Relaxed structures from a DFT study of C at the asymmetric 70° grain boundary (10 -6 -4 1)/(8 -6 -2 -9) in hcp Ru

They can include metastable forms and reference structures, such as a clean host or a free molecule. Learned potentials proposed many of the starting structures, and made any amorphous part.

A form of the boundary (C4Ru236), relaxed in r2SCAN:
240
Lattice="9.7382 0 -0.0012 4.1066 10.3436 -0.0114 2.2291 -3.8785 32.3353" pbc="T T T"
Ru 10.284 10.175 0.014
Ru 6.544 8.144 0.302
Ru 3.92 8.478 0.261
Ru 9.912 6.451 0.526
Ru 2.801 6.113 0.563
Ru 8.797 4.07 0.8
Ru 6.177 4.413 0.78
Ru 2.441 2.374 1.032
Ru 5.057 2.037 1.08
Ru 8.419 0.342 1.304
Ru 1.309 0.001 1.366
Ru 11.411 8.316 1.65
Ru 8.786 8.668 1.602
Ru 7.668 6.292 1.912
Ru 5.043 6.632 1.873
Ru 3.933 4.254 2.14
Ru 11.057 4.59 2.099
Ru 9.928 2.204 2.392
Ru 7.296 2.547 2.383
Ru 6.171 0.178 2.732
Ru 3.551 0.521 2.669
Ru 6.532 8.501 3.002
Ru 3.913 8.839 2.961
Ru 9.917 6.814 3.228
Ru 12.535 6.477 3.253
Ru 8.807 4.416 3.431
Ru 6.184 4.761 3.461
Ru 2.436 2.727 3.721
Ru 5.05 2.385 3.783
Ru 8.432 0.685 3.983
Ru 1.327 0.347 4.063
Ru 11.372 8.691 4.343
Ru 8.765 9.013 4.294
Ru 7.654 6.672 4.561
Ru 5.061 6.973 4.596
Ru 3.961 4.593 4.768
Ru 11.078 4.939 4.775
Ru 9.932 2.582 5.001
Ru 7.318 2.872 5.05
Ru 6.153 0.539 5.392
Ru 3.554 0.842 5.423
Ru 13.681 9.13 5.608
Ru 6.547 8.83 5.753
Ru 12.443 6.873 5.939
Ru 9.86 7.184 5.938
Ru 8.848 4.8 5.953
Ru 6.235 5.223 6.163
Ru 5.07 2.867 6.344
Ru 2.405 3.056 6.412
Ru 8.414 0.926 6.606
Ru 1.239 0.644 6.754
Ru 11.455 8.939 7.108
Ru 8.782 9.393 7.103
Ru 3.82 5.084 7.204
Ru 4.975 7.46 7.413
Ru 9.727 2.905 7.476
Ru 10.912 5.264 7.464
Ru 7.567 7.207 7.658
Ru 7.065 2.64 7.853
Ru 4.125 1.365 8.021
Ru 8.211 4.874 8.267
Ru 2.271 -0.864 8.634
C 7.781 -0.071 8.584
Ru 5.666 4.689 8.697
Ru 1.811 1.839 8.915
Ru 12.405 6.792 8.939
C 4.916 -0.311 9.055
Ru 13.531 9.126 9.093
Ru 2.952 4.113 9.227
Ru 8.934 1.442 9.329
Ru 9.758 6.46 9.546
Ru 6.34 1.04 9.796
Ru 10.137 3.851 9.763
Ru 10.844 8.818 9.79
Ru 7.107 6.126 10.173
Ru 7.453 3.446 10.266
Ru 8.243 8.448 10.291
Ru 3.719 0.695 10.472
Ru 4.844 3.093 10.7
Ru 4.466 5.727 10.666
Ru 10.836 0.32 10.876
Ru 5.596 8.117 10.866
Ru 11.611 5.374 11.187
Ru 11.963 2.709 11.338
Ru 12.715 7.748 11.406
Ru 8.208 -0.012 11.46
Ru 8.965 5.015 11.729
Ru 9.35 2.35 11.815
Ru 5.593 -0.395 11.998
Ru 10.099 7.376 12.007
Ru 6.715 1.967 12.319
Ru 6.339 4.61 12.283
Ru 2.973 -0.756 12.504
Ru 7.469 7.001 12.571
Ru 3.743 4.258 12.789
Ru 4.108 1.611 12.872
Ru 10.101 -1.138 13.028
Ru 4.852 6.628 13.103
Ru 11.216 1.243 13.394
Ru 10.84 3.874 13.357
Ru 7.49 -1.493 13.579
Ru 11.968 6.253 13.619
Ru 8.601 0.869 13.911
Ru 8.217 3.504 13.879
Ru 8.969 8.49 14.127
Ru 9.341 5.885 14.17
Ru 5.606 3.134 14.414
Ru 5.982 0.507 14.456
Ru 6.727 5.523 14.713
Ru 6.339 8.13 14.677
Ru 3.355 0.139 14.984
Ru 2.976 2.765 14.952
Ru 4.1 5.148 15.241
Ru 13.46 7.762 15.195
Ru 10.47 -0.223 15.518
Ru 10.093 2.389 15.471
Ru 10.841 7.392 15.736
Ru 11.22 4.785 15.79
Ru 7.478 2.021 16.013
Ru 7.853 -0.602 16.051
Ru 8.592 4.41 16.318
Ru 8.217 7.033 16.28
Ru 4.85 1.646 16.541
Ru 5.229 -0.961 16.595
Ru 5.6 6.654 16.813
Ru 5.977 4.042 16.861
Ru 2.61 -1.33 17.136
Ru 11.97 1.283 17.09
Ru 12.715 6.292 17.347
Ru 13.094 3.666 17.379
Ru 9.343 0.908 17.618
Ru 9.731 -1.699 17.655
Ru 10.464 3.297 17.917
Ru 10.088 5.924 17.876
Ru 7.101 -2.059 18.204
Ru 6.728 0.546 18.162
Ru 7.469 5.562 18.42
Ru 7.853 2.927 18.453
Ru 4.101 0.178 18.712
Ru 8.58 7.924 18.752
Ru 4.854 5.189 18.937
Ru 5.23 2.557 18.975
Ru 11.217 -0.197 19.229
Ru 5.969 7.569 19.304
Ru 12.327 2.173 19.542
Ru 11.962 4.82 19.46
Ru 8.601 -0.57 19.761
Ru 13.097 7.187 19.828
Ru 9.731 1.821 20.048
Ru 9.355 4.464 20.012
Ru 5.97 -0.945 20.324
Ru 10.477 6.826 20.334
Ru 6.72 4.081 20.517
Ru 7.105 1.416 20.602
Ru 3.355 -1.317 20.926
Ru 7.862 6.443 20.872
Ru 4.107 3.722 20.993
Ru 4.459 1.057 21.144
Ru 10.474 -1.686 21.466
Ru 5.233 6.111 21.455
Ru 11.226 3.338 21.632
Ru 11.604 0.704 21.665
Ru 12.351 5.736 21.859
Ru 7.827 -2.017 22.041
Ru 8.617 2.985 22.066
Ru 8.963 0.305 22.159
Ru 5.226 -2.387 22.542
Ru 9.73 5.391 22.535
Ru 5.933 2.58 22.568
Ru 6.311 -0.029 22.785
Ru 7.136 4.989 23.002
Ru 13.117 2.318 23.105
Ru 2.538 -2.695 23.238
C 11.154 6.742 23.276
Ru 3.665 -0.361 23.392
Ru 14.259 4.592 23.416
Ru 10.403 1.742 23.635
C 8.289 6.502 23.747
Ru 13.799 7.295 23.698
Ru 7.859 1.557 24.065
Ru 11.944 5.066 24.31
Ru 9.005 3.791 24.478
Ru 8.503 -0.776 24.674
Ru 11.095 -1.029 24.919
Ru 5.158 1.167 24.867
Ru 6.343 3.526 24.855
Ru 12.25 1.347 25.128
Ru 7.288 -2.962 25.228
Ru 4.615 -2.508 25.223
Ru 14.831 5.787 25.577
Ru 7.656 5.505 25.726
Ru 13.664 3.375 25.919
Ru 11 3.564 25.987
Ru 9.834 1.208 26.169
Ru 6.21 -0.753 26.394
Ru 3.627 -0.442 26.393
Ru 7.221 1.631 26.378
Ru 9.523 -2.399 26.579
Ru 2.389 -2.699 26.724
Ru 12.516 5.589 26.908
Ru 9.917 5.892 26.939
Ru 8.751 3.559 27.281
Ru 6.138 3.849 27.331
Ru 4.992 1.492 27.557
Ru 12.109 1.838 27.563
Ru 11.009 -0.542 27.736
Ru 8.415 -0.241 27.77
Ru 7.305 -2.582 28.038
Ru 4.698 -2.26 27.988
Ru 7.637 5.746 28.348
Ru 14.743 6.084 28.269
Ru 11.02 4.046 28.548
Ru 13.634 3.704 28.611
Ru 9.885 1.67 28.87
Ru 7.263 2.015 28.901
Ru 6.152 -0.383 29.104
Ru 3.534 -0.046 29.079
Ru 9.538 -2.07 29.329
Ru 12.157 -2.408 29.37
Ru 9.898 6.253 29.6
Ru 12.519 5.91 29.662
Ru 8.774 3.884 29.948
Ru 6.142 4.227 29.94
Ru 5.012 1.841 30.232
Ru 12.137 2.177 30.191
Ru 8.402 0.139 30.419
Ru 11.026 -0.201 30.458
Ru 7.284 -2.237 30.73
Ru 4.658 -1.885 30.681
Ru 7.651 6.089 31.028
Ru 14.761 6.431 30.965
Ru 13.629 4.057 31.299
Ru 11.013 4.394 31.251
Ru 7.272 2.361 31.531
Ru 9.893 2.018 31.551
Ru 6.157 -0.02 31.805
Ru 13.268 0.318 31.768
Ru 9.526 -1.713 32.03
Ru 12.15 -2.047 32.07
Ru 5.785 -3.744 32.317

A form of the boundary (C4Ru236), relaxed in r2SCAN:
240
Lattice="9.7382 0 0.0093 4.1066 10.3436 0.0013 2.0109 -4.3811 32.3231" pbc="T T T"
Ru 10.278 10.176 0.024
Ru 6.546 8.141 0.31
Ru 3.919 8.478 0.26
Ru 9.911 6.451 0.532
Ru 2.803 6.114 0.559
Ru 8.793 4.069 0.81
Ru 6.174 4.413 0.782
Ru 2.443 2.378 1.032
Ru 5.057 2.034 1.082
Ru 8.415 0.343 1.297
Ru 1.315 0.005 1.358
Ru 11.406 8.325 1.646
Ru 8.785 8.672 1.622
Ru 7.664 6.29 1.916
Ru 5.041 6.631 1.887
Ru 3.933 4.25 2.143
Ru 11.057 4.591 2.099
Ru 9.94 2.199 2.397
Ru 7.303 2.536 2.39
Ru 6.165 0.18 2.737
Ru 3.55 0.523 2.693
Ru 3.922 8.836 2.93
Ru 6.535 8.506 2.983
Ru 12.52 6.494 3.243
Ru 9.921 6.809 3.193
Ru 8.808 4.413 3.437
Ru 6.192 4.759 3.47
Ru 2.44 2.721 3.731
Ru 5.051 2.387 3.767
Ru 1.322 0.338 4.043
Ru 8.423 0.678 3.96
Ru 8.759 9.015 4.315
Ru 11.364 8.689 4.351
Ru 5.065 6.974 4.517
Ru 7.673 6.665 4.553
Ru 3.949 4.623 4.76
Ru 11.045 4.96 4.771
Ru 9.943 2.58 4.989
Ru 7.317 2.87 5.057
Ru 3.538 0.854 5.413
Ru 6.129 0.54 5.483
Ru 13.725 9.063 5.646
Ru 12.414 6.853 5.93
Ru 6.671 8.771 5.901
Ru 8.808 4.818 5.971
Ru 9.866 7.231 6.022
Ru 6.201 5.314 6.221
Ru 5.039 2.905 6.283
Ru 8.494 0.888 6.489
Ru 2.371 3.046 6.458
Ru 1.305 0.581 6.716
Ru 3.759 5.126 7.184
Ru 11.538 8.959 7.187
Ru 10.879 5.165 7.44
Ru 4.766 -0.756 7.463
Ru 9.71 2.781 7.48
C 4.754 8.767 7.466
Ru 6.966 2.249 7.833
Ru 7.788 7.176 7.786
C 9.811 7.849 8.015
Ru 8.063 4.623 8.224
Ru 4.308 1.839 8.339
Ru 5.215 6.906 8.414
Ru 2.268 -1.051 8.588
Ru 5.565 4.269 8.639
Ru 1.761 1.64 8.909
Ru 12.287 6.581 9.011
Ru 2.842 3.921 9.147
Ru 13.395 8.955 9.2
Ru 8.867 1.227 9.304
Ru 9.634 6.236 9.533
Ru 10.743 8.604 9.743
Ru 6.224 0.844 9.821
Ru 10.034 3.618 9.777
Ru 6.975 5.858 10.14
Ru 7.371 3.166 10.238
Ru 3.648 0.455 10.418
Ru 8.106 8.213 10.368
Ru 4.379 5.513 10.609
Ru 4.752 2.817 10.721
Ru 10.762 0.105 10.872
Ru 5.507 7.876 10.901
Ru 11.531 5.131 11.191
Ru 11.896 2.473 11.326
Ru 8.139 -0.25 11.441
Ru 12.608 7.521 11.442
Ru 8.866 4.754 11.75
Ru 9.263 2.1 11.795
Ru 5.507 -0.65 11.964
Ru 10.008 7.118 12.002
Ru 6.628 1.713 12.304
Ru 6.258 4.369 12.276
Ru 2.885 -0.997 12.511
Ru 7.377 6.768 12.537
Ru 3.646 4.006 12.803
Ru 4.02 1.366 12.86
Ru 10.002 -1.357 13.048
Ru 4.757 6.388 13.073
Ru 10.747 3.642 13.347
Ru 11.126 1.002 13.383
Ru 7.39 -1.722 13.582
Ru 11.878 6.019 13.625
Ru 8.508 0.638 13.911
Ru 8.128 3.267 13.863
Ru 8.877 8.253 14.121
Ru 9.253 5.653 14.174
Ru 5.89 0.268 14.446
Ru 5.509 2.889 14.403
Ru 6.628 5.277 14.707
Ru 6.253 7.889 14.658
Ru 2.889 2.529 14.939
Ru 3.266 -0.102 14.977
Ru 4.01 4.911 15.241
Ru 13.373 7.52 15.19
Ru 10.382 -0.462 15.515
Ru 10.004 2.157 15.473
Ru 10.75 7.152 15.732
Ru 11.126 4.541 15.78
Ru 7.385 1.783 16.011
Ru 7.762 -0.832 16.052
Ru 8.471 4.18 16.323
Ru 8.094 6.795 16.282
Ru 5.105 -1.19 16.602
Ru 4.73 1.421 16.554
Ru 5.473 6.424 16.818
Ru 5.852 3.806 16.86
Ru 2.482 -1.557 17.143
Ru 11.846 1.051 17.093
Ru 12.967 3.433 17.395
Ru 12.59 6.065 17.356
Ru 9.227 0.685 17.626
Ru 9.602 -1.927 17.676
Ru 10.346 3.074 17.931
Ru 9.966 5.694 17.888
Ru 6.979 -2.29 18.212
Ru 6.603 0.31 18.16
Ru 7.348 5.325 18.422
Ru 7.728 2.696 18.471
Ru 3.978 -0.057 18.709
Ru 8.466 7.685 18.752
Ru 5.109 2.321 18.987
Ru 4.73 4.96 18.951
Ru 11.099 -0.425 19.26
Ru 5.854 7.319 19.286
Ru 12.209 1.956 19.531
Ru 11.836 4.596 19.474
Ru 8.479 -0.806 19.796
Ru 12.971 6.96 19.823
Ru 9.228 4.25 20.03
Ru 9.597 1.594 20.057
Ru 5.848 -1.156 20.331
Ru 10.349 6.613 20.37
Ru 6.593 3.862 20.539
Ru 6.99 1.208 20.584
Ru 3.248 -1.559 20.891
Ru 7.717 6.212 20.893
Ru 3.96 3.489 21.008
Ru 4.325 0.832 21.142
Ru 10.349 -1.913 21.433
Ru 5.094 5.857 21.462
Ru 11.104 3.146 21.613
Ru 11.476 0.45 21.725
Ru 12.208 5.508 21.916
Ru 7.75 -2.25 21.966
Ru 8.484 2.797 22.096
Ru 8.881 0.105 22.193
Ru 9.632 5.119 22.512
Ru 5.113 -2.642 22.591
Ru 5.821 2.344 22.557
Ru 6.222 -0.274 22.801
Ru 6.989 4.736 23.029
Ru 2.461 -2.993 23.134
Ru 13.013 2.041 23.187
Ru 3.569 -0.618 23.322
Ru 14.094 4.323 23.424
Ru 10.291 1.694 23.694
Ru 13.588 7.013 23.746
Ru 10.64 -0.944 23.919
Ru 11.548 4.123 23.995
Ru 7.792 1.34 24.11
C 6.045 -1.887 24.319
Ru 8.068 -1.214 24.548
Ru 8.889 3.714 24.501
C 11.102 -2.805 24.868
Ru 4.977 0.798 24.894
Ru 6.146 3.181 24.854
Ru 11.09 6.718 24.871
Ru 4.318 -2.997 25.147
Ru 12.097 0.837 25.15
Ru 14.551 5.382 25.617
Ru 7.362 5.074 25.845
Ru 13.484 2.916 25.876
Ru 9.654 0.649 26.112
Ru 10.817 3.057 26.051
Ru 5.99 -1.268 26.311
Ru 9.185 -2.809 26.433
Ru 3.441 -0.891 26.404
Ru 7.048 1.144 26.363
Ru 2.131 -3.101 26.688
Ru 12.318 5.108 26.92
Ru 9.726 5.423 26.851
Ru 8.539 3.093 27.276
Ru 5.913 3.382 27.344
Ru 4.811 1.003 27.562
Ru 11.907 1.34 27.573
Ru 10.791 -1.011 27.817
Ru 8.182 -0.703 27.781
Ru 7.096 -3.053 28.019
Ru 4.491 -2.727 27.983
Ru 14.534 5.625 28.291
Ru 7.432 5.284 28.374
Ru 13.416 3.242 28.603
Ru 10.805 3.575 28.567
Ru 9.664 1.204 28.863
Ru 7.047 1.549 28.897
Ru 5.935 -0.847 29.14
Ru 3.335 -0.531 29.091
Ru 11.934 -2.873 29.404
Ru 9.321 -2.544 29.35
Ru 12.306 5.439 29.641
Ru 9.691 5.782 29.597
Ru 8.553 3.427 29.943
Ru 5.915 3.764 29.937
Ru 4.799 1.371 30.235
Ru 11.923 1.712 30.191
Ru 10.815 -0.668 30.447
Ru 8.191 -0.327 30.417
Ru 7.071 -2.709 30.712
Ru 4.45 -2.363 30.688
Ru 7.441 5.62 31.037
Ru 14.54 5.958 30.976
Ru 13.413 3.585 31.302
Ru 10.799 3.928 31.252
Ru 7.063 1.893 31.524
Ru 9.682 1.549 31.551
Ru 5.945 -0.488 31.802
Ru 13.052 -0.151 31.775
Ru 9.309 -2.179 32.024
Ru 11.937 -2.516 32.073
Ru 5.577 -4.214 32.31

A form of the boundary (C4Ru236), relaxed in r2SCAN:
240
Lattice="9.7382 0 0.0049 4.1066 10.3436 0.0032 2.0944 -4.1459 32.3375" pbc="T T T"
Ru 10.282 10.175 0.022
Ru 6.543 8.14 0.309
Ru 3.916 8.478 0.265
Ru 9.911 6.449 0.533
Ru 2.802 6.111 0.568
Ru 8.796 4.072 0.819
Ru 6.175 4.413 0.792
Ru 2.443 2.377 1.047
Ru 5.061 2.036 1.092
Ru 8.417 0.346 1.31
Ru 1.311 0.006 1.365
Ru 8.785 8.666 1.61
Ru 11.405 8.319 1.659
Ru 7.668 6.288 1.923
Ru 5.043 6.631 1.891
Ru 11.056 4.589 2.11
Ru 3.932 4.253 2.154
Ru 9.936 2.199 2.411
Ru 7.303 2.542 2.399
Ru 6.169 0.181 2.74
Ru 3.551 0.524 2.679
Ru 3.924 8.834 2.942
Ru 6.533 8.507 2.985
Ru 9.913 6.813 3.229
Ru 12.522 6.481 3.253
Ru 8.81 4.408 3.452
Ru 6.191 4.754 3.479
Ru 2.441 2.726 3.734
Ru 5.054 2.39 3.796
Ru 8.436 0.674 3.985
Ru 1.336 0.344 4.063
Ru 11.373 8.696 4.329
Ru 8.752 9.015 4.309
Ru 5.05 6.968 4.528
Ru 7.652 6.672 4.563
Ru 3.959 4.603 4.776
Ru 11.066 4.935 4.786
Ru 9.953 2.579 5.019
Ru 7.319 2.878 5.082
Ru 6.156 0.543 5.417
Ru 3.561 0.845 5.452
Ru 13.693 9.086 5.626
Ru 12.403 6.872 5.948
Ru 9.883 7.203 5.925
Ru 6.59 8.756 5.853
Ru 8.822 4.843 5.978
Ru 6.207 5.296 6.219
Ru 5.054 2.898 6.354
Ru 2.404 3.055 6.46
Ru 8.428 0.864 6.558
Ru 1.252 0.608 6.723
Ru 8.855 9.427 7.113
Ru 3.774 5.156 7.195
Ru 11.483 8.916 7.193
Ru 9.694 2.812 7.492
Ru 10.863 5.215 7.479
C 4.839 8.903 7.468
Ru 7.8 7.144 7.68
Ru 7.039 2.417 7.867
Ru 4.147 1.409 8.085
Ru 8.125 4.726 8.255
Ru 5.254 7.002 8.406
Ru 2.409 -0.951 8.5
Ru 5.579 4.403 8.684
Ru 1.77 1.751 8.939
Ru 12.285 6.719 8.987
C 4.947 -0.411 9.081
Ru 2.894 4.023 9.182
Ru 13.445 9.063 9.165
Ru 8.896 1.346 9.367
Ru 9.672 6.328 9.569
Ru 10.073 3.721 9.781
Ru 10.808 8.741 9.755
Ru 6.292 0.965 9.87
Ru 7.014 6.007 10.136
Ru 7.405 3.318 10.27
Ru 8.189 8.337 10.335
Ru 3.662 0.578 10.485
Ru 4.413 5.629 10.618
Ru 4.778 2.971 10.737
Ru 10.791 0.235 10.91
Ru 5.549 8 10.891
Ru 11.566 5.257 11.199
Ru 11.922 2.601 11.342
Ru 8.139 -0.143 11.437
Ru 12.647 7.638 11.448
Ru 8.916 4.882 11.75
Ru 9.292 2.222 11.825
Ru 5.542 -0.52 12.009
Ru 10.045 7.246 12.018
Ru 6.657 1.848 12.335
Ru 6.287 4.497 12.289
Ru 2.921 -0.877 12.524
Ru 7.414 6.878 12.553
Ru 3.682 4.13 12.818
Ru 4.055 1.496 12.892
Ru 10.041 -1.246 13.053
Ru 4.794 6.52 13.085
Ru 11.158 1.127 13.404
Ru 10.782 3.764 13.364
Ru 7.429 -1.603 13.595
Ru 11.914 6.138 13.631
Ru 8.543 0.759 13.928
Ru 8.159 3.386 13.883
Ru 8.908 8.371 14.143
Ru 9.287 5.775 14.181
Ru 5.546 3.024 14.427
Ru 5.925 0.391 14.467
Ru 6.666 5.407 14.718
Ru 6.281 8.014 14.678
Ru 3.299 0.02 14.995
Ru 2.92 2.653 14.96
Ru 13.409 7.645 15.206
Ru 4.045 5.035 15.261
Ru 10.414 -0.336 15.532
Ru 10.038 2.275 15.485
Ru 10.783 7.279 15.746
Ru 11.16 4.668 15.793
Ru 7.42 1.907 16.028
Ru 7.795 -0.712 16.068
Ru 8.519 4.29 16.318
Ru 8.144 6.91 16.277
Ru 5.156 -1.081 16.599
Ru 4.779 1.529 16.552
Ru 5.526 6.533 16.814
Ru 5.902 3.923 16.861
Ru 2.53 -1.447 17.14
Ru 11.894 1.162 17.085
Ru 13.019 3.545 17.385
Ru 12.64 6.178 17.35
Ru 9.273 0.79 17.628
Ru 9.658 -1.816 17.668
Ru 10.393 3.173 17.919
Ru 10.014 5.807 17.878
Ru 7.031 -2.174 18.203
Ru 6.652 0.423 18.164
Ru 7.396 5.439 18.418
Ru 7.78 2.811 18.462
Ru 4.025 0.06 18.714
Ru 8.51 7.801 18.751
Ru 4.781 5.071 18.942
Ru 5.157 2.433 18.982
Ru 11.145 -0.322 19.261
Ru 5.898 7.443 19.292
Ru 12.257 2.068 19.528
Ru 11.884 4.701 19.453
Ru 8.525 -0.68 19.792
Ru 13.018 7.075 19.821
Ru 9.282 4.35 20.01
Ru 9.652 1.701 20.057
Ru 5.894 -1.049 20.327
Ru 10.397 6.718 20.337
Ru 6.648 3.976 20.521
Ru 7.023 1.316 20.596
Ru 3.292 -1.441 20.897
Ru 7.8 6.34 20.908
Ru 4.017 3.597 21.004
Ru 4.373 0.941 21.146
Ru 5.149 5.963 21.435
Ru 10.39 -1.802 21.455
Ru 11.161 3.226 21.608
Ru 11.526 0.568 21.728
Ru 12.277 5.62 21.86
Ru 7.751 -2.14 22.011
Ru 8.535 2.88 22.076
Ru 8.925 0.191 22.209
Ru 9.648 5.233 22.476
Ru 5.131 -2.543 22.59
Ru 5.867 2.477 22.564
Ru 6.267 -0.13 22.776
Ru 7.043 4.852 22.978
Ru 2.494 -2.866 23.181
Ru 13.045 2.174 23.163
C 10.992 6.608 23.264
Ru 3.654 -0.522 23.359
Ru 14.169 4.447 23.407
Ru 10.36 1.794 23.662
Ru 13.53 7.149 23.845
Ru 10.686 -0.804 23.939
Ru 7.814 1.471 24.091
Ru 11.793 4.789 24.26
Ru 8.9 3.781 24.478
Ru 8.139 -0.946 24.665
C 11.1 -2.705 24.878
Ru 5.077 0.982 24.867
Ru 6.246 3.386 24.853
Ru 7.084 -3.229 25.233
Ru 4.456 -2.718 25.153
Ru 12.165 1.042 25.151
Ru 14.688 5.589 25.623
Ru 7.512 5.333 25.788
Ru 13.535 3.142 25.886
Ru 10.885 3.299 25.991
Ru 9.732 0.902 26.126
Ru 6.056 -1.006 26.421
Ru 3.536 -0.674 26.398
Ru 7.117 1.355 26.368
Ru 9.349 -2.558 26.493
Ru 2.246 -2.888 26.719
Ru 12.378 5.353 26.893
Ru 9.784 5.654 26.928
Ru 8.62 3.319 27.264
Ru 5.986 3.619 27.326
Ru 4.873 1.263 27.559
Ru 11.98 1.595 27.569
Ru 10.889 -0.77 27.818
Ru 8.287 -0.474 27.783
Ru 7.187 -2.817 28.036
Ru 4.566 -2.498 28.017
Ru 14.603 5.853 28.282
Ru 7.503 5.524 28.361
Ru 10.885 3.808 28.549
Ru 13.498 3.472 28.612
Ru 9.748 1.444 28.866
Ru 7.129 1.79 28.893
Ru 6.026 -0.615 29.116
Ru 3.417 -0.283 29.093
Ru 12.015 -2.636 29.404
Ru 9.406 -2.309 29.36
Ru 9.77 6.017 29.606
Ru 12.388 5.674 29.667
Ru 8.636 3.655 29.946
Ru 6.003 3.999 29.935
Ru 4.883 1.609 30.235
Ru 12.007 1.945 30.192
Ru 8.271 -0.09 30.423
Ru 10.896 -0.433 30.455
Ru 7.154 -2.469 30.736
Ru 4.534 -2.121 30.686
Ru 7.522 5.852 31.036
Ru 14.628 6.191 30.981
Ru 13.496 3.821 31.298
Ru 10.879 4.162 31.254
Ru 7.144 2.126 31.527
Ru 9.765 1.785 31.554
Ru 6.028 -0.251 31.812
Ru 13.137 0.087 31.777
Ru 9.397 -1.943 32.036
Ru 12.023 -2.28 32.081
Ru 5.658 -3.977 32.323
